Relaxed crystal structures

CsVMoCl6 (P3m1), relaxed in r2SCAN+U+rVV10:
{"group": "P3m1", "cell": {"a": 7.156, "c": 6.072}, "sites": [["Cs", "1b", "1/3", "2/3", 0.75], ["V", "1a", 0, 0, 0.0033], ["Mo", "1a", 0, 0, 0.4985], ["Cl", "3d", 0.1585, 0.8415, 0.2524], ["Cl", "3d", 0.8428, 0.1572, 0.7498]]}

Cs2TiVCl6 (P-3m1), relaxed in r2SCAN+U+rVV10:
{"group": "P-3m1", "cell": {"a": 7.177, "c": 6.178}, "sites": [["Cs", "2d", "1/3", "2/3", 0.7498], ["V", "1a", 0, 0, 0], ["Ti", "1b", 0, 0, 0.5], ["Cl", "6i", 0.1604, 0.3208, 0.2425]]}
